Relaxed structures: P-62m Pt2Ge(10-10) on F-43m ZnS(110)

5 cells of Pt2Ge(10-10) on 6 of ZnS(110), with [1-213] along [1-10]; the film is strained by +4.0% and −1.2% in the plane and −2.5% along its normal. The learned potential PET-MAD placed the film on the substrate, for up to three pairs of terminations. DFT then relaxed up to 6 Å on each side of the interface, with the rest of the substrate held and the rest of the film rigid, and the same atoms of each slab alone.

The interface (30 Ge, 60 Pt, 60 S and 60 Zn atoms), relaxed in r2SCAN+rVV10:
210
Lattice="7.595 0 0 0 16.1114 0 0 0 43.2" pbc="T T F"
S 3.796 4.121 7.131
S 7.593 4.121 7.131
S 3.796 9.491 7.131
S 7.593 9.491 7.131
S 3.796 14.861 7.131
S 7.593 14.861 7.131
Zn 1.896 3.067 7.696
Zn 5.693 3.067 7.696
Zn 1.896 8.438 7.696
Zn 5.693 8.438 7.696
Zn 1.896 13.809 7.696
Zn 5.693 13.809 7.696
Zn 0.002 5.366 9.071
Zn 3.799 5.366 9.071
Zn 0.002 10.737 9.071
Zn 3.799 10.737 9.071
Zn 0.002 16.107 9.071
Zn 3.799 16.107 9.071
S 1.9 1.343 9.172
S 5.697 1.343 9.172
S 1.9 6.714 9.172
S 5.697 6.714 9.172
S 1.9 12.084 9.172
S 5.697 12.084 9.172
S 0.001 4.047 11.029
S 3.799 4.047 11.029
S 0.001 9.418 11.029
S 3.799 9.418 11.029
S 0.001 14.788 11.029
S 3.799 14.788 11.029
Zn 1.9 2.696 11.079
Zn 5.697 2.696 11.079
Zn 1.9 8.066 11.079
Zn 5.697 8.066 11.079
Zn 1.9 13.437 11.079
Zn 5.697 13.437 11.079
Zn 0 0 12.949
Zn 3.798 0 12.949
S 1.899 1.343 12.949
S 5.696 1.343 12.949
Zn 0 5.37 12.949
Zn 3.798 5.37 12.949
S 1.899 6.713 12.949
S 5.696 6.713 12.949
Zn 0 10.741 12.949
Zn 3.798 10.741 12.949
S 1.899 12.084 12.949
S 5.696 12.084 12.949
Zn 1.899 2.685 14.848
Zn 5.696 2.685 14.848
S 0 4.028 14.848
S 3.798 4.028 14.848
Zn 1.899 8.056 14.848
Zn 5.696 8.056 14.848
S 0 9.398 14.848
S 3.798 9.398 14.848
Zn 1.899 13.426 14.848
Zn 5.696 13.426 14.848
S 0 14.769 14.848
S 3.798 14.769 14.848
Zn 0 0 16.747
Zn 3.798 0 16.747
S 1.899 1.343 16.747
S 5.696 1.343 16.747
Zn 0 5.37 16.747
Zn 3.798 5.37 16.747
S 1.899 6.713 16.747
S 5.696 6.713 16.747
Zn 0 10.741 16.747
Zn 3.798 10.741 16.747
S 1.899 12.084 16.747
S 5.696 12.084 16.747
Zn 1.899 2.685 18.645
Zn 5.696 2.685 18.645
S 0 4.028 18.645
S 3.798 4.028 18.645
Zn 1.899 8.056 18.645
Zn 5.696 8.056 18.645
S 0 9.398 18.645
S 3.798 9.398 18.645
Zn 1.899 13.426 18.645
Zn 5.696 13.426 18.645
S 0 14.769 18.645
S 3.798 14.769 18.645
Zn 3.796 0.012 20.543
S 5.714 1.336 20.53
Zn 3.792 5.374 20.525
S 1.898 6.706 20.52
S 5.686 6.706 20.525
Zn 0 10.773 20.52
S 5.689 12.065 20.512
Zn 0.018 16.1 20.548
S 1.897 1.36 20.566
Zn 7.59 5.361 20.576
Zn 3.792 10.737 20.563
S 1.903 12.078 20.57
Zn 1.979 8.152 22.314
Zn 5.699 2.717 22.411
S 3.797 4.032 22.413
Zn 5.664 8.1 22.362
S 0.025 9.38 22.376
Zn 5.704 13.381 22.416
S 0.02 14.666 22.386
S 3.801 14.691 22.378
Zn 1.861 2.74 22.459
S 7.583 4.097 22.542
S 3.811 9.511 22.536
Zn 1.905 13.332 22.535
S 5.65 1.214 24.151
Zn 3.936 5.445 24.21
S 2.053 6.867 24.218
Zn 7.58 16.015 24.246
S 1.92 1.283 24.259
S 5.796 6.847 24.307
S 5.647 11.953 24.268
Zn 3.683 15.914 24.325
Zn 7.113 10.172 24.45
Zn 0.079 5.403 24.526
S 2.31 12.45 24.698
Zn 3.64 10.309 24.875
Pt 5.477 8.568 25.908
Pt 6.158 2.54 25.971
Pt 2.627 8.175 26.224
Pt 2.708 14.197 26.249
Pt 1.187 11.032 26.254
Ge 6.839 12.475 26.27
Pt 7.41 14.79 26.427
Ge 5.025 14.976 26.416
Pt 0.995 1.32 26.464
Pt 4.495 4.652 26.532
Ge 2.318 5.624 26.62
Ge 0.25 8.71 26.6
Pt 0.199 4.527 26.894
Ge 3.961 2.295 26.976
Pt 5 11.013 27.09
Pt 3.745 0.122 28.049
Ge 1.427 15.562 28.191
Pt 6.559 0.49 28.337
Ge 6.346 5.921 28.312
Pt 3.983 6.695 28.315
Pt 1.001 7.039 28.302
Pt 2.661 9.888 28.334
Ge 3.316 12.422 28.315
Ge 5.024 8.972 28.409
Pt 0.905 13.002 28.358
Pt 5.567 13.471 28.402
Ge 0.56 2.582 28.5
Pt 7.402 10.235 28.504
Pt 5.771 3.35 28.577
Pt 2.784 3.748 28.709
Pt 2.107 1.418 30.088
Pt 0.486 4.8 30.091
Pt 6.605 7.976 30.1
Pt 5.07 11.139 30.103
Pt 3.486 14.373 30.099
Ge 2.758 5.861 30.309
Ge 1.293 9.041 30.252
Ge 7.291 12.302 30.344
Ge 5.73 15.461 30.288
Ge 4.336 2.534 30.37
Pt 2.319 11.683 30.531
Pt 0.78 14.967 30.474
Pt 5.338 5.291 30.553
Pt 3.812 8.453 30.559
Pt 6.961 1.992 30.666
Pt 4.046 0.495 31.848
Pt 2.527 3.718 31.848
Pt 1.008 6.94 31.848
Pt 7.084 10.162 31.848
Pt 5.565 13.384 31.848
Ge 1.544 0.45 32.267
Ge 0.025 3.672 32.267
Ge 6.101 6.894 32.267
Ge 4.582 10.117 32.267
Ge 3.063 13.339 32.267
Pt 6.747 0.013 32.542
Pt 5.228 3.236 32.542
Pt 3.709 6.458 32.542
Pt 2.19 9.68 32.542
Pt 0.671 12.902 32.542
Pt 2.579 1.834 33.922
Pt 1.06 5.056 33.922
Pt 7.136 8.278 33.922
Pt 5.617 11.501 33.922
Pt 4.098 14.723 33.922
Ge 5.064 1.151 34.15
Ge 3.545 4.373 34.15
Ge 2.026 7.595 34.15
Ge 0.507 10.817 34.15
Ge 6.583 14.04 34.15
Pt 7.347 2.321 34.431
Pt 5.828 5.543 34.431
Pt 4.309 8.765 34.431
Pt 2.79 11.988 34.431
Pt 1.271 15.21 34.431
Pt 4.916 3.07 35.726
Pt 3.397 6.292 35.726
Pt 1.878 9.514 35.726
Pt 0.359 12.737 35.726
Pt 6.435 15.959 35.726
Pt 3.574 0.278 36.048
Pt 2.055 3.501 36.048
Pt 0.536 6.723 36.048
Pt 6.612 9.945 36.048
Pt 5.093 13.167 36.048
Ge 1.189 1.067 36.087
Ge 7.265 4.289 36.087
Ge 5.746 7.512 36.087
Ge 4.227 10.734 36.087
Ge 2.708 13.956 36.087

The strained slab of P-62m Pt2Ge(10-10) alone (30 Ge and 60 Pt atoms), relaxed in r2SCAN+rVV10:
90
Lattice="7.595 0 0 0 16.1114 0 0 0 23.04" pbc="T T F"
Ge 7.537 12.82 6.501
Ge 0.181 8.657 6.653
Pt 0.636 15.182 6.733
Ge 4.261 2.538 6.811
Pt 4.781 5.027 6.82
Ge 2.347 5.742 6.78
Pt 2.639 8.248 6.849
Pt 6.722 1.732 6.907
Ge 5.772 15.471 6.874
Pt 5.453 7.959 7.014
Pt 1.29 10.823 6.963
Pt 5.971 10.867 7.058
Ge 3.647 11.713 7.08
Pt 1.978 1.482 7.291
Pt 0.151 4.597 7.323
Pt 3.763 14.106 7.483
Pt 2.696 3.901 8.537
Pt 6.088 13.241 8.53
Pt 4.317 0.625 8.579
Ge 6.252 6.096 8.581
Pt 0.916 7.133 8.618
Pt 1.384 13.073 8.589
Ge 2.111 15.546 8.721
Ge 0.472 2.674 8.82
Pt 3.732 6.631 8.813
Pt 3.027 10.058 8.849
Pt 5.536 3.334 8.866
Ge 5.343 9.389 8.985
Pt 6.997 16.045 9.05
Pt 0.018 10.456 9.43
Pt 3.684 13.93 10.265
Pt 2.105 1.455 10.43
Pt 0.513 4.749 10.462
Pt 6.638 7.951 10.501
Pt 4.961 11.356 10.533
Ge 1.451 8.836 10.601
Ge 7.396 12.618 10.597
Ge 4.303 2.538 10.728
Ge 2.779 5.674 10.746
Pt 5.415 5.33 10.796
Ge 5.587 15.392 10.764
Pt 6.965 2.003 10.93
Pt 3.902 8.438 10.925
Pt 2.224 11.628 10.909
Pt 1.086 14.874 10.884
Pt 4.087 0.483 12.211
Pt 2.568 3.706 12.211
Pt 1.049 6.928 12.211
Pt 7.125 10.15 12.211
Pt 5.606 13.373 12.211
Ge 1.585 0.438 12.629
Ge 0.066 3.66 12.629
Ge 6.142 6.882 12.629
Ge 4.623 10.105 12.629
Ge 3.104 13.327 12.629
Pt 6.787 0.001 12.904
Pt 5.269 3.224 12.904
Pt 3.749 6.446 12.904
Pt 2.231 9.668 12.904
Pt 0.712 12.89 12.904
Pt 2.619 1.822 14.285
Pt 1.101 5.044 14.285
Pt 7.177 8.266 14.285
Pt 5.657 11.489 14.285
Pt 4.138 14.711 14.285
Ge 5.105 1.139 14.512
Ge 3.586 4.361 14.512
Ge 2.067 7.583 14.512
Ge 0.548 10.805 14.512
Ge 6.623 14.028 14.512
Pt 7.388 2.309 14.793
Pt 5.869 5.531 14.793
Pt 4.35 8.753 14.793
Pt 2.831 11.976 14.793
Pt 1.312 15.198 14.793
Pt 4.957 3.058 16.089
Pt 3.438 6.28 16.089
Pt 1.919 9.502 16.089
Pt 0.4 12.725 16.089
Pt 6.476 15.947 16.089
Pt 3.615 0.266 16.411
Pt 2.096 3.489 16.411
Pt 0.577 6.711 16.411
Pt 6.653 9.933 16.411
Pt 5.134 13.155 16.411
Ge 1.23 1.055 16.45
Ge 7.306 4.277 16.45
Ge 5.787 7.5 16.45
Ge 4.268 10.722 16.45
Ge 2.749 13.944 16.45
